Relaxed structures: Fm-3m Ag(100) on C2/m TiO(20-1)

3 cells of Ag(100) on 1 of TiO(20-1), with [001] along [010]; the film is strained by +2.4% and +1.1% in the plane and −2.4% along its normal. The learned potential PET-MAD placed the film on the substrate, for up to three pairs of terminations. DFT then relaxed up to 6 Å on each side of the interface, with the rest of the substrate held and the rest of the film rigid, and the same atoms of each slab alone.

The interface (18 Ag, 15 O and 15 Ti atoms), relaxed in r2SCAN+rVV10:
48
Lattice="4.1283 0 0 2.0641 6.2722 0 0 0 35.84" pbc="T T F"
O 4.122 0.028 6.659
O 2.061 1.86 6.67
O 4.119 4.126 6.689
Ti 4.122 2.164 6.8
Ti 4.124 6.035 6.764
Ti 2.06 2.054 8.729
Ti 4.126 4.051 8.732
Ti 2.061 6.241 8.745
O 4.125 6.194 8.734
O 2.061 4.139 8.819
Ti 4.125 1.941 10.695
O 2.061 2.069 10.809
O 4.128 4.072 10.816
O 2.058 6.206 10.818
Ti 2.064 4.197 10.926
O 4.127 2.015 12.8
Ti 2.063 6.159 12.82
Ti 2.062 2.099 12.862
Ti 4.127 4.13 12.859
O 4.128 6.239 12.938
Ti 2.062 4.039 14.778
O 2.064 2.071 14.914
O 4.127 4.257 14.919
O 2.062 6.16 14.908
Ti 2.062 0.106 15.071
O 2.061 4.189 16.84
Ti 4.129 0.059 16.944
O 4.129 2.098 16.922
Ti 2.066 2.058 16.955
Ti 4.125 4.207 16.983
Ag 4.129 6.246 19.055
Ag 4.129 2.086 19.411
Ag 2.068 4.156 19.414
Ag 2.065 2.026 21.296
Ag 4.131 4.189 21.307
Ag 2.066 6.251 21.266
Ag 4.131 2.055 23.27
Ag 2.066 4.154 23.269
Ag 4.13 6.241 23.281
Ag 2.066 2.057 25.269
Ag 4.13 4.148 25.269
Ag 2.066 6.239 25.269
Ag 4.126 2.056 27.271
Ag 2.062 4.146 27.271
Ag 4.126 6.237 27.271
Ag 2.061 2.057 29.224
Ag 4.125 4.148 29.224
Ag 2.061 6.239 29.224

The slab of C2/m TiO(20-1) alone (15 O and 15 Ti atoms), relaxed in r2SCAN+rVV10:
30
Lattice="4.1283 0 0 2.0641 6.2722 0 0 0 24" pbc="T T F"
O 4.122 0.028 6.7
O 2.061 1.86 6.711
O 4.119 4.126 6.73
Ti 4.122 2.164 6.841
Ti 4.124 6.035 6.806
Ti 2.06 2.054 8.77
Ti 4.126 4.051 8.773
Ti 2.061 6.241 8.787
O 4.125 6.194 8.775
O 2.061 4.139 8.86
Ti 4.125 1.941 10.736
O 2.061 2.069 10.851
O 4.128 4.072 10.857
O 2.058 6.206 10.859
Ti 2.064 4.197 10.967
O 4.128 2.025 12.842
Ti 2.064 2.102 12.911
Ti 4.128 4.126 12.892
Ti 2.062 6.175 12.86
O 4.126 6.236 12.969
O 2.064 2.081 14.928
O 4.127 4.191 14.928
O 2.062 6.204 14.898
Ti 2.063 0.069 15.1
Ti 2.063 4.094 15.057
Ti 4.127 0.04 16.899
Ti 2.063 2.097 16.863
Ti 4.128 4.17 16.911
O 2.062 4.235 17.24
O 4.127 2.057 17.289

The strained slab of Fm-3m Ag(100) alone (18 Ag atoms), relaxed in r2SCAN+rVV10:
18
Lattice="4.1283 0 0 2.0641 6.2722 0 0 0 23.04" pbc="T T F"
Ag 4.132 2.012 6.565
Ag 2.068 4.103 6.565
Ag 4.132 6.193 6.565
Ag 2.068 2.011 8.516
Ag 4.132 4.102 8.516
Ag 2.068 6.193 8.516
Ag 4.133 2.011 10.505
Ag 2.069 4.102 10.505
Ag 4.133 6.193 10.505
Ag 2.07 2.011 12.516
Ag 4.134 4.102 12.516
Ag 2.07 6.193 12.516
Ag 4.13 2.009 14.518
Ag 2.066 4.1 14.518
Ag 4.13 6.191 14.518
Ag 2.065 2.011 16.47
Ag 4.129 4.102 16.47
Ag 2.065 6.193 16.47

The interface (18 Ag, 15 O and 15 Ti atoms), relaxed in r2SCAN+rVV10:
48
Lattice="4.1283 0 0 2.0641 6.2722 0 0 0 36" pbc="T T F"
O 4.12 1.949 6.535
O 2.057 4.112 6.518
Ti 2.052 6.131 6.846
Ti 2.053 2.026 6.864
Ti 4.121 4.067 6.925
Ti 4.124 6.106 8.718
Ti 4.128 2.046 8.767
O 2.064 1.974 8.862
O 4.118 4.082 8.857
O 2.059 6.196 8.857
Ti 2.058 1.984 10.903
Ti 4.129 4.036 10.883
Ti 2.066 6.209 10.916
O 4.129 6.154 10.851
O 2.063 4.091 10.972
Ti 4.128 1.892 12.827
O 4.128 4.028 12.937
O 2.063 6.194 12.946
O 2.064 2.085 12.95
Ti 2.064 4.208 13.087
O 4.128 2.023 14.94
Ti 2.063 2.143 15.046
Ti 4.128 4.125 14.993
Ti 2.065 6.166 14.978
O 4.13 6.253 15.132
O 4.128 4.279 16.997
O 2.066 6.042 16.964
O 2.065 2.02 17.09
Ti 2.066 3.972 17.142
Ti 2.068 0.109 17.251
Ag 2.072 2.028 19.616
Ag 4.137 4.155 19.599
Ag 2.068 6.196 19.593
Ag 4.136 2.034 21.555
Ag 2.073 4.106 21.554
Ag 4.134 6.224 21.553
Ag 2.072 2.027 23.549
Ag 4.137 4.122 23.538
Ag 2.073 6.206 23.541
Ag 4.137 2.027 25.537
Ag 2.073 4.118 25.537
Ag 4.137 6.208 25.537
Ag 2.069 2.025 27.538
Ag 4.134 4.116 27.538
Ag 2.069 6.207 27.538
Ag 4.133 2.027 29.491
Ag 2.068 4.118 29.491
Ag 4.133 6.209 29.491

The slab of C2/m TiO(20-1) alone (15 O and 15 Ti atoms), relaxed in r2SCAN+rVV10:
30
Lattice="4.1283 0 0 2.0641 6.2722 0 0 0 24" pbc="T T F"
O 4.12 1.949 6.725
O 2.057 4.112 6.708
Ti 2.052 6.131 7.036
Ti 2.053 2.026 7.054
Ti 4.121 4.067 7.115
Ti 4.124 6.106 8.909
Ti 4.128 2.046 8.957
O 4.118 4.082 9.047
O 2.059 6.196 9.047
O 2.064 1.974 9.052
O 4.129 6.154 11.041
Ti 2.058 1.984 11.093
Ti 4.129 4.036 11.073
Ti 2.066 6.209 11.107
O 2.063 4.091 11.162
Ti 4.127 1.885 12.973
O 2.063 2.114 13.136
O 4.127 4.016 13.138
O 2.063 6.194 13.144
Ti 2.063 4.218 13.278
O 4.128 2.028 15.095
Ti 2.063 2.147 15.233
Ti 4.128 4.128 15.204
Ti 2.063 6.189 15.226
O 4.128 6.266 15.198
Ti 2.063 4.011 17.116
Ti 2.064 0.16 17.184
O 2.063 2.067 17.278
O 4.128 4.352 17.28
O 2.063 6.128 17.3
